Relaxed surfaces of InBi13Pd7 (R3)

Miller indices refer to the conventional cell with roughly a = 12.7 Å, c = 11.8 Å. A slab's termination, or an adsorbate's site, needn't be the most stable one. Unless it was free, the lattice is the bulk crystal's, which may come from another functional.

A (21-31) slab (26 Bi, 2 In and 14 Pd atoms), relaxed in r2SCAN with the first 14 atoms held:
42
Lattice="8.3008 0 0 4.1095 16.7971 0 0 0 20.3607" pbc="T T F"
Bi 8.273 0.045 9.215
Bi 4.177 2.409 9.219
Bi 8.263 4.772 9.212
Bi 4.128 7.207 9.188
Bi 8.291 9.645 9.16
Bi 4.076 12.009 9.157
Bi 8.284 14.374 9.159
Bi 2.767 0.001 11.145
In 6.912 2.398 11.146
Bi 2.758 4.803 11.142
Bi 6.895 7.198 11.142
Bi 2.743 9.599 11.145
Bi 6.885 12.002 11.149
Bi 11.032 14.398 11.145
Bi 9.676 7.211 7.329
Bi 5.506 9.606 7.324
Bi 5.501 14.394 7.322
Bi 5.53 0.008 7.356
Bi 1.353 2.387 7.357
Bi 5.52 4.829 7.373
In 9.643 12.008 7.539
Pd 2.757 9.597 8.243
Pd 6.856 12.001 8.249
Pd 2.753 4.787 8.279
Pd 6.917 7.222 8.266
Pd 11.045 14.433 8.259
Pd 6.884 16.788 8.28
Pd 6.904 2.408 8.362
Pd 8.256 4.753 12.049
Pd 8.266 0.047 12.054
Pd 4.16 2.413 12.053
Pd 4.141 7.182 12.084
Pd 8.282 9.616 12.055
Pd 4.106 11.99 12.055
Pd 8.283 14.406 12.053
Bi 5.562 0.085 12.933
Bi 1.305 2.408 12.923
Bi 5.557 4.732 12.943
Bi 9.66 7.187 12.96
Bi 5.515 9.593 12.991
Bi 9.66 11.997 13.003
Bi 5.495 14.406 12.959

A (21-31) slab (26 Bi, 2 In and 14 Pd atoms), relaxed in r2SCAN with the first 21 atoms held:
42
Lattice="8.3008 0 0 4.1095 16.7971 0 0 0 20.3607" pbc="T T F"
Bi 5.53 0.008 6.106
Bi 1.353 2.387 6.107
Bi 5.52 4.829 6.123
Bi 9.676 7.211 6.079
Bi 5.506 9.606 6.074
Bi 5.501 14.394 6.072
In 9.643 12.008 6.289
Pd 2.753 4.787 7.029
Pd 6.917 7.222 7.016
Pd 2.757 9.597 6.993
Pd 6.856 12.001 6.999
Pd 11.045 14.433 7.009
Pd 6.884 16.788 7.03
Pd 6.904 2.408 7.112
Bi 4.128 7.207 7.938
Bi 8.291 9.645 7.91
Bi 4.076 12.009 7.907
Bi 8.284 14.374 7.909
Bi 8.273 0.045 7.965
Bi 4.177 2.409 7.969
Bi 8.263 4.772 7.962
In 6.879 2.411 10.13
Bi 2.735 4.823 10.084
Bi 6.903 7.236 10.093
Bi 2.73 9.615 10.103
Bi 6.879 12.004 10.089
Bi 11.02 14.381 10.079
Bi 6.868 16.781 10.068
Pd 8.249 0.047 10.864
Pd 4.146 2.417 10.873
Pd 8.239 4.765 10.872
Pd 4.131 7.205 10.927
Pd 8.278 9.633 10.909
Pd 4.103 11.997 10.905
Pd 8.272 14.4 10.894
Bi 5.552 0.081 11.821
Bi 1.295 2.407 11.797
Bi 5.542 4.748 11.831
Bi 9.654 7.196 11.887
Bi 5.506 9.609 11.915
Bi 9.653 12.005 11.923
Bi 5.483 14.413 11.866

A (21-31) slab (26 Bi, 2 In and 14 Pd atoms), relaxed in r2SCAN with the first 21 atoms held:
42
Lattice="8.3008 0 0 4.1095 16.7971 0 0 0 20.3607" pbc="T T F"
Bi 5.515 9.593 6.12
Bi 9.66 11.997 6.108
Bi 5.562 0.085 6.177
Bi 1.305 2.408 6.187
Bi 5.557 4.732 6.168
Bi 9.66 7.187 6.151
Bi 5.495 14.406 6.151
Pd 4.141 7.182 7.027
Pd 8.266 0.047 7.057
Pd 4.16 2.413 7.057
Pd 8.256 4.753 7.062
Pd 8.282 9.616 7.055
Pd 4.106 11.99 7.056
Pd 8.283 14.406 7.057
Bi 2.767 0.001 7.965
In 6.912 2.398 7.965
Bi 2.758 4.803 7.968
Bi 6.895 7.198 7.969
Bi 2.743 9.599 7.966
Bi 6.885 12.002 7.961
Bi 11.032 14.398 7.966
Bi 0.026 0.031 10.087
Bi 4.171 2.408 10.068
Bi 8.32 4.797 10.088
Bi 8.239 14.44 10.136
Bi 4.139 7.175 10.168
Bi 8.268 9.542 10.152
Bi 4.149 12.01 10.161
Pd 6.927 2.41 10.81
Pd 2.783 0.026 10.938
Pd 2.776 4.771 10.939
Pd 11.049 14.438 10.919
Pd 6.914 7.171 10.966
Pd 2.768 9.581 10.957
Pd 6.893 11.986 10.959
In 9.65 12.002 11.554
Bi 5.557 0.026 11.894
Bi 1.354 2.396 11.927
Bi 5.544 4.784 11.912
Bi 9.689 7.188 11.982
Bi 5.512 9.584 11.965
Bi 5.501 14.406 11.963

A (21-31) slab with CO2H added as an adsorbate (26 Bi, 1 C, 1 H, 2 In, 2 O and 14 Pd atoms), relaxed in r2SCAN with the first 21 atoms held:
46
Lattice="8.3008 0 0 4.1095 16.7971 0 0 0 20.3607" pbc="T T F"
Bi 5.515 9.593 6.12
Bi 9.66 11.997 6.108
Bi 5.562 0.085 6.177
Bi 1.305 2.408 6.187
Bi 5.557 4.732 6.168
Bi 9.66 7.187 6.151
Bi 5.495 14.406 6.151
Pd 4.141 7.182 7.027
Pd 8.266 0.047 7.057
Pd 4.16 2.413 7.057
Pd 8.256 4.753 7.062
Pd 8.282 9.616 7.055
Pd 4.106 11.99 7.056
Pd 8.283 14.406 7.057
Bi 2.767 0.001 7.965
In 6.912 2.398 7.965
Bi 2.758 4.803 7.968
Bi 6.895 7.198 7.969
Bi 2.743 9.599 7.966
Bi 6.885 12.002 7.961
Bi 11.032 14.398 7.966
Bi 4.154 2.45 10.041
Bi 0.011 0.019 10.076
Bi 8.311 4.824 10.083
Bi 8.216 9.49 10.142
Bi 8.276 14.439 10.118
Bi 4.121 7.192 10.177
Bi 4.125 12.024 10.155
Pd 6.926 2.439 10.797
Pd 2.79 0.049 10.914
Pd 2.753 4.8 10.947
Pd 6.879 11.988 10.944
Pd 6.869 7.155 10.981
Pd 2.739 9.59 10.957
Pd 11.047 14.452 11.208
In 9.589 11.906 11.533
Bi 5.527 0.123 11.885
Bi 1.346 2.409 11.891
Bi 5.522 4.775 11.922
Bi 9.67 7.194 12.002
Bi 5.474 9.608 11.978
Bi 5.596 14.409 11.961
C 10.716 13.912 13.176
O 10.127 12.87 13.533
O 11.154 14.71 14.165
H 10.911 14.29 15.012

A (21-31) slab with CO2H added as an adsorbate (26 Bi, 1 C, 1 H, 2 In, 2 O and 14 Pd atoms), relaxed in r2SCAN with the first 21 atoms held:
46
Lattice="8.3008 0 0 4.1095 16.7971 0 0 0 20.3607" pbc="T T F"
Bi 5.515 9.593 6.12
Bi 9.66 11.997 6.108
Bi 5.562 0.085 6.177
Bi 1.305 2.408 6.187
Bi 5.557 4.732 6.168
Bi 9.66 7.187 6.151
Bi 5.495 14.406 6.151
Pd 4.141 7.182 7.027
Pd 8.266 0.047 7.057
Pd 4.16 2.413 7.057
Pd 8.256 4.753 7.062
Pd 8.282 9.616 7.055
Pd 4.106 11.99 7.056
Pd 8.283 14.406 7.057
Bi 2.767 0.001 7.965
In 6.912 2.398 7.965
Bi 2.758 4.803 7.968
Bi 6.895 7.198 7.969
Bi 2.743 9.599 7.966
Bi 6.885 12.002 7.961
Bi 11.032 14.398 7.966
Bi 0.033 0.04 10.095
Bi 4.164 2.416 10.075
Bi 8.323 4.835 10.102
Bi 4.148 7.198 10.184
Bi 8.27 9.606 10.2
Bi 4.076 12.026 10.195
Bi 8.243 14.405 10.183
Pd 6.926 2.433 10.805
Pd 2.78 0.03 10.94
Pd 2.77 4.798 10.948
Pd 11.037 14.48 10.929
Pd 6.908 7.201 10.977
Pd 2.765 9.579 10.974
Pd 6.846 12.007 10.962
In 9.634 12.013 11.752
Bi 5.548 0.038 11.902
Bi 1.351 2.412 11.925
Bi 5.538 4.793 11.913
Bi 9.682 7.223 12.008
Bi 5.506 9.622 12.005
Bi 5.484 14.396 12
C 9.637 11.866 13.995
O 10.641 12.594 14.556
O 8.878 11.212 14.664
H 10.586 12.457 15.52

A (21-31) slab with CO2H added as an adsorbate (26 Bi, 1 C, 1 H, 2 In, 2 O and 14 Pd atoms), relaxed in r2SCAN with the first 21 atoms held:
46
Lattice="8.3008 0 0 4.1095 16.7971 0 0 0 20.3607" pbc="T T F"
Bi 5.515 9.593 6.12
Bi 9.66 11.997 6.108
Bi 5.562 0.085 6.177
Bi 1.305 2.408 6.187
Bi 5.557 4.732 6.168
Bi 9.66 7.187 6.151
Bi 5.495 14.406 6.151
Pd 4.141 7.182 7.027
Pd 8.266 0.047 7.057
Pd 4.16 2.413 7.057
Pd 8.256 4.753 7.062
Pd 8.282 9.616 7.055
Pd 4.106 11.99 7.056
Pd 8.283 14.406 7.057
Bi 2.767 0.001 7.965
In 6.912 2.398 7.965
Bi 2.758 4.803 7.968
Bi 6.895 7.198 7.969
Bi 2.743 9.599 7.966
Bi 6.885 12.002 7.961
Bi 11.032 14.398 7.966
Bi 0.045 0.067 10.086
Bi 4.171 2.422 10.076
Bi 8.327 4.834 10.104
Bi 4.139 7.196 10.185
Bi 8.257 9.577 10.168
Bi 4.075 12.033 10.223
Bi 8.257 14.41 10.185
Pd 6.927 2.437 10.808
Pd 2.792 0.031 10.931
Pd 11.073 14.518 10.896
Pd 2.768 4.801 10.952
Pd 6.902 7.194 10.967
Pd 2.77 9.59 10.973
Pd 6.862 12.007 10.971
In 9.597 11.959 11.793
Bi 5.552 0.035 11.901
Bi 1.357 2.414 11.935
Bi 5.539 4.799 11.919
Bi 9.674 7.232 12.004
Bi 5.517 9.614 11.998
Bi 5.501 14.405 11.995
O 9.186 10.85 13.841
O 9.966 12.918 13.837
C 9.578 11.879 14.442
H 9.588 11.886 15.543

A (21-31) slab with CO2H added as an adsorbate (26 Bi, 1 C, 1 H, 2 In, 2 O and 14 Pd atoms), relaxed in r2SCAN with the first 21 atoms held:
46
Lattice="8.3008 0 0 4.1095 16.7971 0 0 0 20.3607" pbc="T T F"
Bi 5.515 9.593 6.12
Bi 9.66 11.997 6.108
Bi 5.562 0.085 6.177
Bi 1.305 2.408 6.187
Bi 5.557 4.732 6.168
Bi 9.66 7.187 6.151
Bi 5.495 14.406 6.151
Pd 4.141 7.182 7.027
Pd 8.266 0.047 7.057
Pd 4.16 2.413 7.057
Pd 8.256 4.753 7.062
Pd 8.282 9.616 7.055
Pd 4.106 11.99 7.056
Pd 8.283 14.406 7.057
Bi 2.767 0.001 7.965
In 6.912 2.398 7.965
Bi 2.758 4.803 7.968
Bi 6.895 7.198 7.969
Bi 2.743 9.599 7.966
Bi 6.885 12.002 7.961
Bi 11.032 14.398 7.966
Bi 0.011 0.032 10.087
Bi 4.163 2.431 10.064
Bi 8.319 4.834 10.097
Bi 8.231 14.436 10.14
Bi 4.141 7.192 10.186
Bi 8.259 9.554 10.186
Bi 4.127 12.012 10.171
Pd 6.921 2.441 10.804
Pd 2.765 0.052 10.924
Pd 2.762 4.8 10.956
Pd 6.894 7.185 10.986
Pd 2.758 9.582 10.969
Pd 6.887 11.986 10.956
Pd 11.034 14.455 10.987
In 9.644 11.997 11.603
Bi 5.522 0.079 11.877
Bi 1.338 2.411 11.914
Bi 5.532 4.789 11.924
Bi 9.684 7.207 12.014
Bi 5.497 9.61 12.001
Bi 5.537 14.398 11.965
O 10.853 14.217 13.538
O 9.782 12.242 13.744
C 10.354 13.292 14.191
H 10.388 13.346 15.296
